Relaxed structures: I4/mmm In(001) on Cmcm TaB(010)

1 cell of In(001) on 1 of TaB(010), with [010] along [001]; the film is strained by −1.0% and −4.7% in the plane and +6.3% along its normal. The learned potential PET-MAD placed the film on the substrate, for up to three pairs of terminations. DFT then relaxed up to 6 Å on each side of the interface, with the rest of the substrate held and the rest of the film rigid, and the same atoms of each slab alone.

The interface (B6In5Ta6), relaxed in r2SCAN+rVV10:
17
Lattice="3.1503 0 0 0 3.2729 0 0 0 38.4" pbc="T T F"
Ta 0.785 3.272 7.533
B 2.361 1.633 8.29
B 0.786 1.635 9.268
Ta 2.364 3.271 10.028
Ta 0.788 1.637 11.833
B 2.363 0 12.562
B 0.788 0 13.607
Ta 2.363 1.636 14.333
Ta 0.787 0 16.161
B 2.362 1.636 16.93
B 0.787 1.636 17.881
Ta 2.362 3.272 18.712
In 0.788 1.639 20.711
In 0.771 1.584 23.593
In 2.336 3.22 26
In 0.76 1.575 28.461
In 2.334 3.215 30.924

The strained slab of I4/mmm In(001) alone (In5), relaxed in r2SCAN+rVV10:
5
Lattice="3.1503 0 0 0 3.2729 0 0 0 23.04" pbc="T T F"
In 2.322 3.216 6.482
In 0.747 1.581 9.033
In 2.324 3.22 11.518
In 0.749 1.575 13.978
In 2.323 3.215 16.442

The interface (B6In5Ta6), relaxed in r2SCAN+rVV10:
17
Lattice="3.1503 0 0 0 3.2729 0 0 0 38.4" pbc="T T F"
B 0.791 3.272 7.544
Ta 2.366 1.635 7.92
Ta 0.788 3.272 9.824
B 2.363 1.635 10.502
B 0.787 1.636 11.585
Ta 2.363 0 12.304
Ta 0.788 1.636 14.105
B 2.363 3.272 14.828
B 0.788 3.272 15.932
Ta 2.363 1.635 16.613
Ta 0.788 3.271 18.488
B 2.364 1.634 18.966
In 2.364 3.268 21.014
In 2.367 1.629 23.681
In 0.804 3.256 26.295
In 2.379 1.611 28.755
In 0.803 3.251 31.219
